Relaxed structures: amorphous SiO2/HfO2 with an oxide layer of 75% Yb and 25% Nd

Each slab has the added oxide between SiO2 below and HfO2 above. Learned potentials melted, quenched and relaxed it. DFT then relaxed only its middle, for up to 12 steps.

A slab (Hf24Nd2O108Si24Yb6), relaxed in r2SCAN:
164
Lattice="10.5 0 0 0 10.5 0 0 0 29" pbc="T T F"
O 4.016 4.548 5.256
O 9.2 5.596 5.328
O 5.059 8.904 5.336
O 1.372 5.433 5.375
O 3.246 7.139 5.435
O 6.581 5.103 5.462
O 7.426 7.683 5.501
O 5.934 2.507 5.619
O 7.062 10.428 5.574
O 8.515 2.015 5.723
O 2.529 9.743 5.714
Si 2.9 5.617 5.843
O 0.161 3.307 5.896
Si 5.436 4.038 5.927
Si 7.759 6.128 5.91
O 0.315 0.647 6.025
Si 0.003 4.905 6.049
Si 3.629 8.592 6.007
Si 6.535 8.962 6.003
Si 7.073 1.446 6.153
Si 9.963 1.967 6.425
Si 1.467 10.311 6.798
O 5.168 4.098 7.542
O 2.956 5.472 7.468
O 7.894 6.068 7.521
O 0.84 8.974 7.517
O 10.377 5.223 7.648
O 3.792 8.636 7.643
O 6.391 8.9 7.642
O 7.075 1.338 7.772
O 2.117 0.875 7.872
O 9.82 1.981 8.045
O 5.305 6.587 8.002
Si 4.356 5.309 8.267
O 4.625 1.343 8.351
Si 5.158 8.145 8.384
Si 9.157 5.873 8.501
Si 0.012 8.713 8.899
Si 3.168 1.188 9.048
Si 6.071 1.719 9.002
O 9.701 7.32 9.023
O 9.485 9.969 8.958
Si 9.68 1.028 9.319
O 8.769 4.778 9.625
O 6.497 3.194 9.651
O 4.066 5.158 9.825
O 2.903 2.479 9.901
O 5.152 8.355 9.98
O 3.134 10.374 10.038
O 0.489 1.27 10.24
O 0.969 8.798 10.216
O 5.999 0.78 10.337
O 8.473 1.391 10.323
Si 7.502 4.207 10.453
O 6.782 5.542 10.99
Si 2.146 9.565 11.008
Nd 3.538 3.804 11.48
Si 4.697 8.38 11.521
O 3.071 8.437 11.739
Si 0.755 1.448 11.818
O 8.072 3.417 11.789
Si 5.706 0.734 11.916
Si 8.376 1.826 11.879
O 1.564 0.068 12.192
O 1.431 2.835 12.263
O 5.242 9.722 12.268
O 5.184 7.101 12.36
O 4.678 1.83 12.489
Si 6.237 5.838 12.493
O 9.796 1.516 12.609
O 7.178 1.041 12.665
O 5.399 4.54 12.954
O 7.341 6.232 13.576
Yb 1.054 3.606 14.222
O 3.074 3.888 14.206
Yb 4.976 3.006 14.387
O 1.112 5.561 14.904
O 6.153 9.232 14.891
Yb 6.741 7.255 15.284
O 9.531 10.386 15.335
Yb 0.137 7.309 15.422
Nd 3.958 9.454 15.385
O 1.012 1.987 15.58
O 5.345 1.322 15.714
Yb 7.326 0.194 15.761
Si 10.085 1.252 15.929
O 8.797 2.27 15.911
Yb 3.265 5.494 15.855
O 4.675 7.302 15.893
O 8.649 7.743 15.955
O 1.916 8.156 16.006
O 4.9 4.031 16.235
O 2.593 4.296 17.486
O 0.03 6.617 17.513
O 10.363 1.212 17.593
O 7.039 1.292 17.64
Hf 5.295 2.505 17.578
O 6.802 6.641 17.616
O 6.941 9.195 17.626
O 3.368 1.671 17.708
O 3.631 9.328 17.689
O 7.018 3.799 17.775
O 10.33 3.785 17.791
O 3.359 6.685 17.865
O 10.383 9.045 17.875
Hf 1.573 2.602 17.974
Hf 8.655 7.832 17.979
Hf 8.625 2.617 18.067
Hf 5.123 7.749 18.115
Hf 1.661 7.876 18.087
Hf 3.443 0.153 19.234
Hf 3.311 5.164 19.248
Hf 6.848 5.191 19.192
Hf 10.4 5.222 19.204
O 5.215 1.106 19.316
O 8.655 6.306 19.307
Hf 10.387 10.445 19.293
Hf 6.914 10.467 19.258
O 1.592 1.119 19.413
O 4.984 3.82 19.419
O 8.688 1.112 19.491
O 5.141 6.326 19.527
O 1.561 6.366 19.525
O 1.649 3.776 19.71
O 8.639 3.852 19.73
O 1.743 9.135 19.675
O 5.205 9.07 19.698
O 8.586 9.067 19.693
O 3.387 4.966 21.333
O 6.889 4.967 21.332
O 10.387 4.966 21.332
O 3.386 10.218 21.345
O 6.889 10.217 21.342
O 10.385 10.217 21.347
O 3.387 2.437 21.532
O 6.884 2.438 21.533
O 10.385 2.439 21.534
O 3.387 7.692 21.537
O 6.886 7.691 21.536
O 10.387 7.691 21.537
Hf 1.637 3.552 21.814
Hf 5.136 3.551 21.816
Hf 8.635 3.553 21.815
Hf 1.637 8.805 21.829
Hf 5.137 8.804 21.827
Hf 8.636 8.805 21.828
Hf 3.386 0.968 22.927
Hf 6.886 0.966 22.926
Hf 10.385 0.97 22.928
Hf 3.386 6.213 22.919
Hf 6.886 6.214 22.919
Hf 10.386 6.212 22.919
O 1.636 2.114 23.344
O 5.135 2.112 23.347
O 8.634 2.114 23.345
O 1.636 4.917 23.289
O 5.137 4.917 23.289
O 8.639 4.918 23.289
O 1.636 7.358 23.348
O 5.135 7.358 23.349
O 8.634 7.358 23.348
O 1.637 10.172 23.304
O 5.14 10.17 23.301
O 8.634 10.171 23.303

A slab (Hf24Nd2O108Si24Yb6), relaxed in r2SCAN:
164
Lattice="10.5 0 0 0 10.5 0 0 0 29" pbc="T T F"
O 6.726 3.791 5.032
O 4.233 2.712 5.102
O 1.91 1.123 5.491
O 9.252 4.657 5.528
Si 5.255 3.833 5.717
O 4.84 5.424 5.696
O 0.233 6.815 5.845
O 0.331 9.541 5.867
Si 3.357 1.663 6.018
Si 7.985 3.82 6.06
O 4.16 0.255 6.246
O 8.543 8.26 6.32
O 8.288 2.269 6.378
Si 10.364 5.351 6.483
Si 10.164 8.204 6.48
Si 1.011 0.326 6.593
O 1.026 4.237 6.626
O 6.202 9.382 6.72
O 4.175 7.852 6.852
Si 4.406 6.244 7.061
Si 4.647 9.438 7.099
O 10.489 1.35 7.298
O 2.946 2.609 7.299
O 5.408 3.419 7.314
O 7.623 4.59 7.45
Si 7.622 9.087 7.373
O 3.037 5.492 7.452
Si 8.918 1.454 7.616
Si 2.288 4.052 7.627
O 8.337 10.475 7.71
O 1.908 10.267 7.817
O 9.9 5.67 8.015
O 10.433 8.205 8.094
Si 6.268 4.406 8.303
O 5.475 5.844 8.27
O 4.267 9.809 8.64
O 7.386 8.302 8.758
O 8.599 2.178 9.014
Si 10.288 6.881 9.021
O 1.972 4.006 9.213
Si 2.811 10.438 9.181
O 1.204 6.506 9.718
O 3.319 1.305 9.841
O 6.233 3.693 9.754
O 7.121 5.878 10.065
Si 7.66 7.427 10.091
O 9.261 7.192 10.211
Si 1.728 5.115 10.383
O 2.026 9.582 10.363
Si 8.177 1.889 10.546
O 6.801 1.066 10.663
Yb 4.95 2.159 10.795
O 3.167 5.444 11.101
Si 6.973 4.645 11.153
O 9.518 1.3 11.272
O 8.056 3.356 11.341
O 7.044 8.219 11.326
O 0.669 4.517 11.405
O 5.441 4.438 11.916
Yb 5.313 9.383 11.918
Si 1.714 9.493 11.966
Si 4.266 5.589 12.273
O 0.563 8.398 12.346
O 4.772 0.91 12.408
O 7.805 5.433 12.404
O 4.952 7.039 12.416
O 1.116 0.429 12.619
O 3.141 9.335 12.724
Si 10.121 1.137 12.762
Yb 9.722 4.462 12.774
Yb 6.914 7.045 13.395
O 9.03 0.221 13.526
O 6.532 9.339 13.64
O 10.286 2.49 13.654
O 3.597 5.199 13.711
Si 10.377 7.808 13.728
O 10.368 6.198 13.805
O 8.755 8.238 13.94
Yb 3.434 0.683 13.97
Si 8.007 9.71 14.234
O 2.914 2.662 14.297
Si 3.226 4.13 14.868
O 6.511 5.837 15.01
O 0.623 8.404 15.001
O 6.888 2.555 15.459
O 1.794 4.526 15.553
O 2.091 0.413 15.748
O 4.767 0.507 15.744
O 7.796 10.178 15.759
Nd 0.945 2.337 15.862
O 4.349 4.152 16.059
Nd 1.632 6.795 16.105
Hf 6.54 4.384 16.207
Hf 6.533 1.014 16.542
O 3.354 8.239 16.59
O 8.492 4.426 16.695
Hf 3.427 10.16 16.984
O 5.657 2.719 17.849
O 2.636 2.52 17.852
O 5.744 5.551 17.944
O 0.756 8.873 17.94
O 5.383 9.414 17.922
O 0.023 2.759 17.995
O 3.037 5.747 17.982
O 0.371 6.011 18.029
Hf 3.994 3.946 18.212
Yb 4.444 7.39 18.211
Hf 9.462 4.451 18.359
O 7.357 0.883 18.46
Hf 9.689 7.828 18.557
O 8.418 6.272 18.834
O 2.98 0.008 18.875
O 8.373 9.046 19.161
Hf 1.371 2.492 19.496
Hf 6.551 9.603 19.505
Hf 6.6 2.35 19.606
O 7.939 3.878 19.559
Hf 1.766 5.885 19.645
Hf 6.763 5.672 19.689
O 2.83 7.655 19.69
Hf 1.631 9.4 19.672
O 2.737 4.087 19.847
O 5.825 7.569 19.979
O 0.591 0.676 20.117
O 5.405 4.089 20.095
O 0.256 4.234 20.106
O 5.547 0.717 20.232
O 0.25 7.607 20.185
O 1.5 2.402 21.774
O 6.75 2.404 21.773
O 1.498 5.892 21.776
O 6.749 5.895 21.776
O 1.496 9.393 21.772
O 6.746 9.398 21.77
O 4.223 2.395 21.974
O 9.471 2.396 21.968
O 4.221 5.892 21.975
O 9.471 5.895 21.971
O 4.218 9.391 21.968
O 9.47 9.396 21.962
Hf 0.084 0.646 22.254
Hf 5.332 0.642 22.256
Hf 0.087 4.145 22.258
Hf 5.337 4.144 22.262
Hf 0.083 7.645 22.255
Hf 5.332 7.642 22.258
Hf 2.748 2.392 23.361
Hf 7.998 2.394 23.358
Hf 2.747 5.89 23.363
Hf 7.998 5.895 23.361
Hf 2.746 9.389 23.359
Hf 7.997 9.395 23.354
O 1.45 0.646 23.728
O 6.701 0.648 23.727
O 1.454 4.145 23.736
O 6.704 4.148 23.737
O 1.45 7.642 23.731
O 6.702 7.649 23.729
O 3.891 0.637 23.781
O 9.143 0.642 23.779
O 3.896 4.14 23.788
O 9.146 4.143 23.781
O 3.891 7.642 23.786
O 9.143 7.648 23.78

A slab (Hf24Nd2O108Si24Yb6), relaxed in r2SCAN:
164
Lattice="10.5 0 0 0 10.5 0 0 0 30" pbc="T T F"
O 2.177 1.953 5.356
O 4.917 3.121 5.618
O 10.025 1.533 5.774
O 7.594 2.522 5.87
O 1.139 9.95 5.876
O 7.888 10.375 6.003
Si 1.027 1.058 6.135
Si 3.613 2.255 6.129
O 4.228 0.771 6.303
Si 8.544 1.323 6.419
O 7.317 7.693 6.4
Si 6.32 3.353 6.455
O 6.665 4.953 6.463
O 0.892 7.412 6.615
O 9.104 5.886 6.736
O 3.289 8.769 6.754
Si 1.653 8.799 6.923
O 0.946 4.78 6.957
Si 7.544 6.204 7.043
Si 7.343 9.203 7.003
Si 0.102 6.146 7.265
Si 4.272 9.977 7.273
O 3.107 3.1 7.429
O 5.803 9.532 7.395
O 1.308 1.248 7.74
O 6.145 2.661 7.934
Si 2.081 4.221 7.965
O 8.712 1.345 8.063
O 3.034 5.487 8.32
O 8.376 9.32 8.283
O 1.35 9.315 8.465
O 7.179 6.339 8.622
O 3.615 0.023 8.658
O 10.498 6.438 8.844
Si 2.012 0.276 8.851
Si 8.544 0.18 9.187
O 1.482 3.714 9.398
O 5.218 4.609 9.407
O 4.719 7.227 9.408
Si 5.771 3.115 9.461
Si 4.123 5.771 9.476
Si 8.812 6.454 9.511
O 4.628 2.192 10.136
O 7.29 0.503 10.166
O 9.774 10.257 10.199
O 7.131 3.171 10.321
O 2.208 0.835 10.361
O 8.574 5.265 10.557
O 8.862 7.733 10.599
Si 3.841 0.93 10.802
O 4.736 10.118 10.803
O 9.909 3.22 10.86
Si 0.888 3.856 10.902
O 3.451 5.597 11.016
Si 8.367 3.529 11.307
O 0.822 5.488 11.316
Nd 4.871 8.083 11.435
Si 9.459 9.135 11.358
O 2.425 7.901 11.512
Si 2.169 6.319 11.725
Si 7.388 0.62 11.805
O 1.73 3.206 12.122
O 8.249 1.942 12.195
O 8.183 9.744 12.202
O 3.68 1.247 12.432
O 0.005 8.656 12.447
Yb 8.513 6.378 12.5
O 6.096 0.718 12.748
O 8.113 4.294 12.747
O 6.704 7.334 12.816
O 2.173 6.37 13.379
O 3.93 9.352 13.386
Yb 1.892 8.643 13.524
Si 4.768 0.246 13.648
Hf 2.807 2.646 13.691
O 3.773 4.205 14.204
Yb 8.211 2.63 14.361
O 8.894 6.852 14.525
O 4.059 1.303 14.731
Nd 6.753 7.971 14.949
O 5.831 10.136 14.937
O 9.641 1.262 15.064
Hf 3.27 6.001 15.073
O 5.152 6.4 15.149
O 1.561 2.443 15.294
O 9.045 4.234 15.309
O 2.586 7.869 15.508
O 6.404 2.654 15.551
Si 9.088 5.762 15.735
O 1.335 10.294 15.695
Si 0.519 1.233 15.848
Yb 5.719 4.525 16.199
Hf 5.392 1.026 16.412
O 7.592 6.024 16.518
O 10.451 6.081 16.55
O 3.52 4.915 16.729
Hf 2.51 9.236 17.021
O 0.496 1.664 17.446
O 4.228 10.049 17.354
Yb 2.139 3.173 17.462
O 3.992 2.124 17.574
O 6.85 0.779 17.663
O 5.854 4.736 18.294
O 2.218 7.677 18.333
Hf 0.14 6.005 18.55
O 5.619 7.332 18.452
O 9.037 7.524 18.502
Hf 7.411 5.997 18.599
O 1.796 4.885 18.672
Yb 3.885 5.689 18.771
O 1.969 10.284 18.758
O 9.061 4.926 18.851
O 9.184 10.335 18.995
Hf 3.798 1.076 19.378
Hf 0.294 0.939 19.478
Hf 7.525 1.009 19.471
O 2.134 2.291 19.563
O 9.145 2.253 19.747
O 5.602 1.938 19.818
Hf 5.563 8.341 20.138
Hf 9.083 8.602 20.131
Hf 2.113 8.54 20.172
O 3.983 9.635 20.188
O 7.158 9.594 20.23
O 0.431 6.975 20.335
O 7.32 6.936 20.4
O 3.805 7.01 20.42
O 0.396 9.559 20.559
O 3.892 4.284 20.978
O 0.364 4.217 21.229
O 7.332 4.22 21.172
O 0.45 1.68 21.454
O 3.744 1.715 21.458
O 7.394 1.724 21.516
Hf 5.631 3.14 21.586
Hf 2.103 3.214 21.616
Hf 9.098 3.22 21.615
O 2.096 7.658 22.061
O 5.598 7.657 22.055
O 9.11 7.654 22.06
Hf 0.367 6.12 22.259
Hf 3.867 6.124 22.258
Hf 7.372 6.121 22.258
O 2.101 10.228 22.738
O 5.606 10.23 22.726
O 9.101 10.224 22.741
O 2.116 5.135 22.756
O 5.617 5.137 22.755
O 9.116 5.131 22.765
Hf 0.346 0.827 23.285
Hf 3.848 0.829 23.275
Hf 7.349 0.829 23.286
O 2.106 2.165 23.44
O 5.605 2.165 23.442
O 9.107 2.161 23.458
Hf 2.103 8.56 23.866
Hf 5.604 8.565 23.861
Hf 9.107 8.557 23.868
O 0.357 7.306 24.005
O 3.857 7.31 23.999
O 7.357 7.312 23.996
O 0.353 9.747 24.586
O 7.346 9.75 24.587
O 3.859 9.751 24.578

A slab (Hf24Nd2O108Si24Yb6), relaxed in r2SCAN:
164
Lattice="10.5 0 0 0 10.5 0 0 0 29" pbc="T T F"
O 7.251 0.693 5.227
O 4.544 0.043 5.311
O 0.292 7.362 5.258
O 9.718 9.804 5.343
O 1.915 9.595 5.382
O 3.735 7.748 5.452
O 5.562 2.706 5.701
O 0.119 4.393 5.675
Si 0.486 8.895 5.827
Si 3.477 9.357 5.833
Si 5.759 1.071 5.864
Si 8.717 0.44 5.959
O 9.642 1.796 5.957
O 4.323 5.068 5.957
Si 0.344 5.976 6.154
Si 3.5 6.407 6.414
Si 5.507 4.121 6.573
O 1.92 6.02 6.632
Si 10.071 3.192 6.67
O 6.832 5.11 6.704
O 9.479 6.137 7.084
O 8.721 3.647 7.434
O 8.28 10.356 7.43
O 5.866 0.78 7.46
O 0.529 8.757 7.461
O 3.595 9.379 7.461
Si 8.234 5.179 7.571
O 4.152 6.838 7.841
O 6.113 8.684 7.847
O 0.654 3.058 7.886
O 5.189 3.599 8.081
Si 6.819 10.139 8.113
Si 4.563 8.34 8.265
O 0.574 0.648 8.457
Si 0.458 9.596 8.833
Si 0.351 2.056 9.17
O 8.228 5.542 9.216
Si 5.323 2.716 9.428
O 6.925 2.72 9.399
O 9.253 1.841 9.498
O 4.65 1.237 9.739
O 9.662 9.191 9.746
O 6.792 10.317 9.731
O 4.529 8.954 9.807
O 1.76 9.353 9.754
Si 5.256 10.341 10.328
Si 8.109 2.411 10.418
O 1.122 2.33 10.502
Si 8.832 5.349 10.743
O 4.848 3.515 10.771
O 2.264 7.151 10.9
O 2.482 4.64 11.049
O 10.425 5.751 10.999
O 8.733 3.754 11.133
Si 1.878 8.682 11.199
Si 9.59 9.372 11.372
Si 1.511 5.845 11.496
O 7.265 1.907 11.714
O 9.554 0.402 11.88
Si 3.608 3.768 11.855
O 7.807 5.862 11.91
O 0.439 8.663 11.957
O 5.357 10.291 11.97
O 8.28 8.772 12.093
O 2.852 9.568 12.132
Nd 0.758 1.926 12.694
O 2.939 2.599 12.675
Yb 6.634 3.771 12.738
O 4.597 4.664 12.863
Si 4.268 9.457 12.921
O 4.717 7.935 12.99
Yb 7.657 0.309 13.053
O 1.734 5.988 13.11
Yb 7.8 7.27 13.538
O 5.671 2.224 13.841
Yb 4.061 6.311 14.021
O 8.829 1.715 14.125
O 10.45 3.789 14.093
O 1.204 0.449 14.408
O 6.981 9.125 14.354
O 4.108 10.064 14.43
O 7.839 4.114 14.688
Si 9.149 3.104 14.838
O 6.163 6.217 14.761
O 9.525 6.9 14.789
Yb 0.73 5.615 14.867
Si 5.189 2.008 15.335
O 2.71 6.119 15.621
Hf 2.432 10.436 15.633
O 3.628 1.836 15.931
O 6.154 0.815 15.989
Hf 6.024 9.296 16.02
O 5.818 3.181 16.334
Hf 6.614 5.059 16.259
O 1.583 8.683 16.327
O 9.626 2.955 16.384
O 4.378 8.269 16.502
Nd 9.571 7.684 16.954
O 7.534 8.753 17.128
Hf 2.77 7.365 17.19
O 5.016 5.561 17.406
O 8.1 5.779 17.394
O 1.551 0.757 17.501
O 0.918 6.218 17.507
O 4.605 0.408 17.842
O 8.1 0.785 17.86
Hf 6.321 1.73 18
Hf 3.126 1.994 18.076
Hf 9.448 2.199 18.186
O 7.652 3.222 18.521
O 2.31 3.732 18.484
O 4.819 2.965 18.806
O 10.036 9.026 18.782
O 2.741 8.795 18.921
O 10.019 3.841 19.159
Hf 4.591 4.915 19.198
Hf 1.063 5.15 19.197
Yb 7.898 9.613 19.232
Hf 1.118 10.094 19.21
Hf 8.249 5.033 19.277
O 6.054 8.576 19.366
Hf 4.54 9.692 19.417
O 2.924 6.068 19.623
O 10.155 1.021 19.705
O 6.3 0.735 19.768
O 2.852 0.895 19.776
O 6.375 5.681 19.772
O 9.809 6.252 19.77
O 1.128 4.901 21.39
O 4.627 4.899 21.388
O 8.124 4.901 21.391
O 4.626 10.148 21.389
O 1.129 10.152 21.387
O 8.125 10.151 21.386
O 1.128 2.178 21.583
O 4.626 2.175 21.583
O 8.126 2.177 21.582
O 1.126 7.426 21.581
O 4.626 7.423 21.583
O 8.126 7.426 21.582
Hf 2.876 1.06 21.874
Hf 6.376 1.06 21.873
Hf 9.876 1.063 21.87
Hf 2.875 6.31 21.871
Hf 6.375 6.31 21.874
Hf 9.875 6.311 21.874
Hf 1.128 3.646 22.974
Hf 4.627 3.645 22.972
Hf 8.127 3.646 22.973
Hf 1.127 8.896 22.97
Hf 4.627 8.894 22.972
Hf 8.127 8.896 22.97
O 2.877 4.937 23.345
O 6.374 4.937 23.346
O 9.876 4.939 23.346
O 2.876 10.187 23.346
O 6.377 10.187 23.345
O 9.876 10.189 23.339
O 2.877 2.496 23.4
O 6.377 2.496 23.399
O 9.876 2.498 23.398
O 2.875 7.746 23.396
O 6.376 7.746 23.399
O 9.876 7.749 23.398

A slab (Hf24Nd2O108Si24Yb6), relaxed in r2SCAN:
164
Lattice="10.5 0 0 0 10.5 0 0 0 29" pbc="T T F"
O 6.674 5.241 5.196
O 9.338 4.465 5.337
O 5.724 2.921 5.44
O 8.583 6.984 5.426
O 5.652 0.36 5.57
O 0.932 2.723 5.713
O 3.814 4.537 5.651
O 0.122 8.522 5.668
O 7.84 9.416 5.664
Si 8.158 5.497 5.826
O 5.369 8.294 5.816
O 1.144 0.239 5.911
Si 5.435 4.437 5.895
O 3.397 1.702 6.003
O 3.029 6.829 6.032
Si 9.041 8.372 6.082
Si 5.002 1.686 6.186
Si 6.322 9.556 6.23
Si 0.051 3.935 6.291
Si 1.845 1.586 6.413
O 1.177 5.092 6.513
Si 1.333 9.261 6.514
Si 2.759 5.348 6.614
Si 4.019 7.942 6.648
O 2.973 9.179 6.557
O 5.596 4.886 7.457
O 8.157 5.403 7.453
O 5.412 1.902 7.731
O 9.838 3.473 7.685
O 8.956 8.503 7.704
O 6.14 9.698 7.848
O 1.737 1.59 8.033
O 4.577 7.365 8.085
O 0.969 8.95 8.071
O 3.217 5.222 8.197
Si 8.679 4.283 8.504
Si 4.744 5.787 8.51
Si 9.995 9.21 8.716
O 9.903 0.354 8.766
O 7.448 3.324 8.962
Si 6.247 2.238 9.121
Si 0.715 1.298 9.325
Si 6.462 9.933 9.362
O 7.067 0.904 9.54
O 9.301 4.905 9.828
O 5 9.599 9.924
O 0.237 2.744 9.951
O 5.354 5.838 10.008
O 7.633 9.099 10.047
O 9.989 8.245 10.095
O 5.289 2.398 10.447
O 1.027 0.496 10.666
Si 10.49 4.208 10.734
O 1.14 5.316 10.761
Si 8.54 8.133 10.933
O 7.703 6.749 10.965
Yb 1.628 7.318 11.222
Si 6.135 6.453 11.319
Si 4.557 9.32 11.438
O 3.063 8.858 11.619
O 5.493 7.931 11.863
Si 5.463 1.8 12.018
Nd 9.773 1.423 12.117
O 9.931 3.633 12.143
O 5.088 0.181 12.18
O 8.881 8.663 12.396
O 6.972 2.138 12.552
O 6.047 5.536 12.625
O 3.033 6.292 12.574
O 4.48 2.628 13.023
O 0.607 6.969 13.116
O 0.979 1.155 13.502
Si 1.861 5.978 13.641
Yb 2.507 2.541 13.954
Yb 6.462 3.769 13.974
O 1.432 4.472 14.004
Nd 4.86 7.104 14.101
Hf 9.258 7.78 14.188
O 8.159 4.59 14.89
O 7.414 7.492 14.91
O 9.338 1.393 14.968
O 2.535 6.595 15.02
O 2.981 0.799 15.121
O 4.933 4.965 15.082
O 10.201 9.131 15.145
Hf 0.724 0.405 15.388
Yb 10.255 4.187 15.544
O 10.019 6.445 15.49
O 7.377 10.163 15.534
O 4.761 9.156 15.654
Si 8.02 1.078 15.849
O 1.216 2.536 15.821
O 6.958 2.333 15.964
O 2.084 9.201 15.985
Si 3.481 10.062 16.047
Hf 1.176 7.304 16.395
Yb 7.713 5.873 16.541
Hf 6.644 8.762 16.738
O 5.738 6.925 16.755
Hf 4.341 5.505 16.867
O 0.714 5.243 17.279
O 2.986 6.946 17.4
O 3.628 0.391 17.483
O 0.579 0.511 17.493
O 8.452 1.089 17.476
O 8.877 4.15 17.498
O 3.495 3.819 17.567
O 8.274 7.731 17.589
Yb 2.133 2.129 17.723
O 6.033 4.534 17.907
Hf 7.391 2.828 17.988
O 0.779 8.122 18.2
O 6.052 9.73 18.337
Hf 9.826 0.86 19.027
O 5.812 2.108 18.997
O 0.557 2.621 19.039
Hf 10.355 4.541 19.05
Hf 4.69 0.294 19.191
Hf 9.579 7.631 19.165
Hf 4.592 3.775 19.263
Hf 2.473 7.346 19.259
O 8.542 2.349 19.634
O 3.657 5.701 19.626
O 8.796 5.818 19.638
O 9.066 9.493 19.646
O 3.401 2.173 19.655
O 0.902 6.134 19.708
O 3.348 9.227 19.684
O 4.744 0.558 21.306
O 9.995 0.567 21.311
O 4.738 4.061 21.301
O 9.989 4.075 21.308
O 4.745 7.557 21.309
O 9.997 7.581 21.318
O 2.214 0.565 21.503
O 7.465 0.565 21.506
O 2.209 4.064 21.494
O 7.461 4.071 21.501
O 2.215 7.567 21.506
O 7.467 7.569 21.513
Hf 3.325 2.315 21.783
Hf 8.574 2.32 21.788
Hf 3.329 5.814 21.784
Hf 8.579 5.819 21.797
Hf 3.33 9.315 21.79
Hf 8.583 9.32 21.802
Hf 0.741 0.568 22.895
Hf 5.99 0.563 22.894
Hf 0.741 4.068 22.891
Hf 5.987 4.064 22.889
Hf 0.747 7.569 22.901
Hf 5.992 7.562 22.897
O 1.885 2.319 23.313
O 4.69 2.315 23.26
O 7.132 2.316 23.312
O 9.941 2.327 23.262
O 1.891 5.814 23.312
O 4.694 5.807 23.263
O 7.137 5.812 23.322
O 9.948 5.824 23.271
O 1.89 9.32 23.318
O 4.695 9.311 23.267
O 7.136 9.316 23.324
O 9.947 9.328 23.282

A slab (Hf24Nd2O108Si24Yb6), relaxed in r2SCAN:
164
Lattice="10.5 0 0 0 10.5 0 0 0 29" pbc="T T F"
O 9.456 5.36 5.271
O 6.75 5.894 5.293
O 4.896 7.964 5.267
O 4.37 0.25 5.567
O 0.571 7.324 5.567
O 1.628 4.806 5.653
O 4.18 5.397 5.725
O 2.514 9.02 5.669
Si 5.356 6.507 5.886
O 6.089 2.103 6.034
O 3.513 2.834 6.012
Si 0.357 5.767 6.006
Si 4.083 9.208 5.991
O 0.042 10.028 6.021
Si 8.049 5.33 6.098
Si 1.043 8.726 6.228
Si 3.06 4.377 6.326
Si 4.574 1.642 6.385
O 7.927 3.803 6.606
O 8.487 1.21 6.803
Si 7.349 2.369 7.015
Si 9.803 0.37 7.225
O 8.207 6.273 7.418
O 5.62 6.753 7.469
O 0.142 5.611 7.627
O 4.476 9.098 7.572
O 1.114 8.47 7.82
O 0.369 1.413 7.93
O 2.906 4.525 7.949
O 4.504 1.344 7.99
Si 4.758 7.742 8.406
O 9.441 9.755 8.354
Si 9.351 6.058 8.532
O 6.78 2.412 8.551
O 3.315 7.041 8.572
Si 0.017 8.71 8.978
Si 2.864 5.611 9.069
Si 5.316 2.118 9.244
O 9.653 7.4 9.313
Si 0.283 1.926 9.505
O 9.227 2.426 9.645
O 4.997 3.761 9.613
O 8.967 5.003 9.641
O 1.316 3.099 9.797
O 5.329 8.162 9.824
O 0.796 8.978 10.335
Si 8.837 3.698 10.549
O 2.436 5.521 10.538
O 5.223 1.427 10.681
O 0.426 0.898 10.773
O 6.003 5.924 10.817
Si 5.828 4.327 10.92
O 7.315 3.632 11.114
Si 5.755 7.483 11.239
O 7.172 8.138 11.617
Si 0.373 9.979 11.561
Yb 1.572 3.95 11.652
O 9.842 3.747 11.84
O 9.327 9.678 12.025
O 5.034 3.991 12.268
O 4.589 7.59 12.363
O 2.68 2.157 12.654
Si 8.277 8.624 12.708
O 1.472 9.657 12.671
Yb 4.916 1.849 12.816
O 1.8 6.082 13.1
Yb 2.63 8.035 13.13
O 8.947 7.44 13.519
Yb 8.89 2.841 13.64
O 7.223 1.461 13.834
O 7.314 9.382 13.84
O 0.287 1.457 13.902
O 1.28 3.765 13.948
Si 1.749 2.152 13.971
Nd 5.261 5.266 14.35
O 7.581 4.341 14.395
O 4.507 0.455 14.55
Si 1.546 5.297 14.477
O 4.527 3.159 14.552
Si 7.516 0.18 14.812
O 5.704 7.533 15.133
O 0.181 5.731 15.247
O 2.905 8.441 15.225
O 8.997 0.095 15.423
O 2.21 1.738 15.486
O 2.824 5.38 15.458
Hf 4.825 9.233 15.533
Nd 7.963 7.214 15.579
O 9.381 2.762 15.714
Hf 0.103 1.095 16.034
Hf 4.329 2.049 16.087
O 6.555 10.307 16.13
O 6.346 2.334 16.434
Hf 7.714 3.823 16.389
O 6.397 5.377 16.408
Si 0.01 5.541 16.877
O 0.663 9.712 16.998
O 8.931 5.496 17.073
Hf 2.212 8.436 17.247
O 4.024 3.709 17.27
O 4.053 9.42 17.348
O 0.81 4.225 17.396
O 1.013 6.718 17.448
Hf 2.687 5.116 17.577
O 7.422 7.861 17.714
O 0.665 1.609 17.887
O 3.632 6.808 17.96
Hf 6.906 1.032 18.054
O 4.684 1.32 18.058
O 8.128 2.733 18.123
Yb 5.799 6.473 18.18
O 8.566 10.449 18.396
O 2.197 9.387 19.083
Hf 0.129 10.258 19.088
O 6.212 4.592 19.157
O 6.067 9.974 19.222
Hf 0.75 3.067 19.311
Hf 4.027 10.361 19.293
Yb 4.472 3.157 19.4
O 2.522 4.184 19.365
Hf 7.738 8.746 19.449
O 9.748 4.219 19.697
Hf 7.841 3.688 19.83
O 9.743 8.618 19.756
O 2.948 1.503 19.915
O 6.418 2.046 19.911
O 10.017 1.506 20.003
O 6.414 7.264 20
O 1.027 0.121 21.507
O 4.537 0.121 21.508
O 8.028 0.12 21.511
O 1.027 5.372 21.507
O 4.534 5.372 21.509
O 8.027 5.369 21.511
O 1.026 2.645 21.7
O 4.529 2.647 21.702
O 8.026 2.645 21.707
O 1.029 7.896 21.699
O 4.531 7.896 21.703
O 8.029 7.895 21.705
Hf 2.779 1.532 21.991
Hf 6.277 1.529 21.996
Hf 9.776 1.53 21.994
Hf 2.779 6.782 21.991
Hf 6.28 6.78 21.995
Hf 9.778 6.781 21.993
Hf 1.028 4.116 23.089
Hf 4.529 4.116 23.091
Hf 8.027 4.115 23.094
Hf 1.03 9.366 23.09
Hf 4.532 9.366 23.092
Hf 8.03 9.365 23.094
O 2.78 0.159 23.46
O 6.279 0.156 23.47
O 9.779 0.158 23.466
O 2.776 2.968 23.515
O 6.275 2.966 23.521
O 9.779 2.968 23.518
O 2.777 5.408 23.461
O 6.278 5.406 23.468
O 9.777 5.408 23.465
O 2.779 8.218 23.516
O 6.28 8.215 23.52
O 9.781 8.218 23.517
